Relaxed surfaces of BaEuO2 (R-3m)

Miller indices refer to the conventional cell with roughly a = 3.8 Å, c = 18.4 Å. A slab's termination, or an adsorbate's site, needn't be the most stable one. Unless it was free, the lattice is the bulk crystal's, which may come from another functional.

A (10-14) slab (6 Ba, 6 Eu and 12 O atoms), relaxed in RPBE:
24
Lattice="3.7642 0 0 0 15.2775 0 0 0 21.3689" pbc="T T F"
Ba 0 7.608 7.749
Ba 0 15.247 7.749
O 1.882 2.012 8.054
Eu 0 3.839 8.111
O 1.882 9.651 8.054
Eu 0 11.478 8.111
O 1.882 5.644 8.21
O 1.882 13.283 8.21
O 0 3.921 10.546
O 0 11.56 10.546
Ba 1.882 1.855 10.684
Eu 1.882 5.674 10.684
Ba 1.882 9.494 10.684
Eu 1.882 13.313 10.684
O 0 7.428 10.823
O 0 15.066 10.823
O 1.882 5.705 13.159
O 1.882 13.344 13.159
O 1.882 1.697 13.315
Eu 0 7.51 13.258
O 1.882 9.336 13.315
Eu 0 15.148 13.258
Ba 0 3.74 13.62
Ba 0 11.379 13.62

A (10-14) slab with O added as an adsorbate (12 Ba, 12 Eu and 25 O atoms, net moment 0.2 μB), relaxed in RPBE with the first 28 atoms held:
49
Lattice="7.5284 0 0 0 15.2775 0 0 0 21.3689" pbc="T T F"
Ba 0 7.608 6.499
Ba 3.764 7.608 6.499
Ba 0 15.247 6.499
Ba 3.764 15.247 6.499
O 1.882 2.012 6.804
O 5.646 2.012 6.804
O 1.882 9.651 6.804
O 5.646 9.651 6.804
Eu 0 3.839 6.861
Eu 3.764 3.839 6.861
Eu 0 11.478 6.861
Eu 3.764 11.478 6.861
O 1.882 5.644 6.96
O 5.646 5.644 6.96
O 1.882 13.283 6.96
O 5.646 13.283 6.96
O 0 3.921 9.296
O 3.764 3.921 9.296
O 0 11.56 9.296
O 3.764 11.56 9.296
Ba 1.882 1.855 9.434
Ba 5.646 1.855 9.434
Eu 1.882 5.674 9.434
Eu 5.646 5.674 9.434
Ba 1.882 9.494 9.434
Ba 5.646 9.494 9.434
Eu 1.882 13.313 9.434
Eu 5.646 13.313 9.434
O 0 7.425 9.604
O 3.764 7.426 9.603
O 0.001 15.068 9.582
O 3.766 15.07 9.583
O 1.877 5.633 11.752
O 1.876 13.314 11.907
O 5.638 13.341 11.898
O 5.639 5.691 11.96
Eu 0.005 15.144 12.015
Eu 3.78 15.148 12.016
O 1.865 1.703 12.077
O 5.636 1.702 12.102
Eu 3.807 7.544 12.073
Eu 7.488 7.545 12.073
O 5.641 9.23 12.093
O 1.87 9.352 12.077
Ba 3.763 3.724 12.421
Ba 7.525 3.714 12.425
Ba 0.011 11.403 12.379
Ba 3.75 11.409 12.377
O 1.879 5.61 13.306

A (10-14) slab with O added as an adsorbate (12 Ba, 12 Eu and 25 O atoms, net moment 0.2 μB), relaxed in RPBE with the first 28 atoms held:
49
Lattice="7.5284 0 0 0 15.2775 0 0 0 21.3689" pbc="T T F"
Ba 0 7.608 6.499
Ba 3.764 7.608 6.499
Ba 0 15.247 6.499
Ba 3.764 15.247 6.499
O 1.882 2.012 6.804
O 5.646 2.012 6.804
O 1.882 9.651 6.804
O 5.646 9.651 6.804
Eu 0 3.839 6.861
Eu 3.764 3.839 6.861
Eu 0 11.478 6.861
Eu 3.764 11.478 6.861
O 1.882 5.644 6.96
O 5.646 5.644 6.96
O 1.882 13.283 6.96
O 5.646 13.283 6.96
O 0 3.921 9.296
O 3.764 3.921 9.296
O 0 11.56 9.296
O 3.764 11.56 9.296
Ba 1.882 1.855 9.434
Ba 5.646 1.855 9.434
Eu 1.882 5.674 9.434
Eu 5.646 5.674 9.434
Ba 1.882 9.494 9.434
Ba 5.646 9.494 9.434
Eu 1.882 13.313 9.434
Eu 5.646 13.313 9.434
O 3.769 7.436 9.594
O 7.527 7.433 9.593
O 0.008 15.062 9.582
O 3.768 15.067 9.583
O 1.881 5.798 11.923
O 5.628 5.765 11.926
O 5.631 9.471 11.948
O 5.621 13.416 11.931
Eu 0.07 7.437 12.037
Eu 3.714 7.437 12.038
O 1.871 13.428 11.958
Eu 0.038 15.129 12.002
Eu 3.794 15.141 12.003
O 1.826 1.774 12.074
O 5.594 1.793 12.082
O 1.851 9.361 12.076
Ba 3.744 3.69 12.418
Ba 7.49 3.676 12.418
Ba 0.002 11.375 12.44
Ba 3.744 11.4 12.423
O 5.627 9.748 13.423

A (10-14) slab with CO added as an adsorbate (12 Ba, 1 C, 12 Eu and 25 O atoms, net moment 0.1 μB), relaxed in RPBE with the first 28 atoms held:
50
Lattice="7.5284 0 0 0 15.2775 0 0 0 21.3689" pbc="T T F"
Ba 0 7.608 6.499
Ba 3.764 7.608 6.499
Ba 0 15.247 6.499
Ba 3.764 15.247 6.499
O 1.882 2.012 6.804
O 5.646 2.012 6.804
O 1.882 9.651 6.804
O 5.646 9.651 6.804
Eu 0 3.839 6.861
Eu 3.764 3.839 6.861
Eu 0 11.478 6.861
Eu 3.764 11.478 6.861
O 1.882 5.644 6.96
O 5.646 5.644 6.96
O 1.882 13.283 6.96
O 5.646 13.283 6.96
O 0 3.921 9.296
O 3.764 3.921 9.296
O 0 11.56 9.296
O 3.764 11.56 9.296
Ba 1.882 1.855 9.434
Ba 5.646 1.855 9.434
Eu 1.882 5.674 9.434
Eu 5.646 5.674 9.434
Ba 1.882 9.494 9.434
Ba 5.646 9.494 9.434
Eu 1.882 13.313 9.434
Eu 5.646 13.313 9.434
O 0.006 7.43 9.576
O 3.776 7.433 9.598
O 0.037 15.055 9.614
O 3.771 15.077 9.619
O 1.753 5.734 11.929
O 1.764 13.208 11.91
O 5.589 5.771 11.988
Eu 0.069 7.501 11.994
Eu 3.83 7.57 12.016
O 5.614 13.399 11.984
O 1.75 1.733 12.052
O 5.334 1.856 12.07
O 1.765 9.357 12.085
O 5.511 9.384 12.071
Eu 0.091 14.881 12.09
Eu 3.934 15.16 12.066
Ba 7.386 3.867 12.444
Ba 7.477 11.225 12.449
Ba 3.703 11.405 12.371
Ba 3.707 3.87 12.506
C 1.657 1.445 13.416
O 1.753 2.485 14.153

A (10-14) slab with CO added as an adsorbate (12 Ba, 1 C, 12 Eu and 25 O atoms, net moment 0.2 μB), relaxed in RPBE with the first 28 atoms held:
50
Lattice="7.5284 0 0 0 15.2775 0 0 0 21.3689" pbc="T T F"
Ba 0 7.608 6.499
Ba 3.764 7.608 6.499
Ba 0 15.247 6.499
Ba 3.764 15.247 6.499
O 1.882 2.012 6.804
O 5.646 2.012 6.804
O 1.882 9.651 6.804
O 5.646 9.651 6.804
Eu 0 3.839 6.861
Eu 3.764 3.839 6.861
Eu 0 11.478 6.861
Eu 3.764 11.478 6.861
O 1.882 5.644 6.96
O 5.646 5.644 6.96
O 1.882 13.283 6.96
O 5.646 13.283 6.96
O 0 3.921 9.296
O 3.764 3.921 9.296
O 0 11.56 9.296
O 3.764 11.56 9.296
Ba 1.882 1.855 9.434
Ba 5.646 1.855 9.434
Eu 1.882 5.674 9.434
Eu 5.646 5.674 9.434
Ba 1.882 9.494 9.434
Ba 5.646 9.494 9.434
Eu 1.882 13.313 9.434
Eu 5.646 13.313 9.434
O 3.733 7.448 9.613
O 7.517 7.406 9.631
O 3.753 15.084 9.58
O 7.516 15.06 9.576
O 1.907 5.591 11.927
O 1.923 13.386 11.913
O 5.706 13.375 11.884
O 5.628 5.8 11.978
O 2.098 9.602 12.049
Eu 7.443 15.008 12.01
Eu 3.698 15.153 12.015
O 5.782 1.687 12.144
O 2.049 1.77 12.102
Eu 7.329 7.451 12.09
Eu 3.759 7.705 12.084
O 5.714 9.299 12.126
Ba 0.094 11.306 12.393
Ba 3.824 11.484 12.441
Ba 3.969 3.685 12.491
Ba 0.162 3.41 12.633
C 1.871 5.984 13.273
O 2.01 4.996 14.088
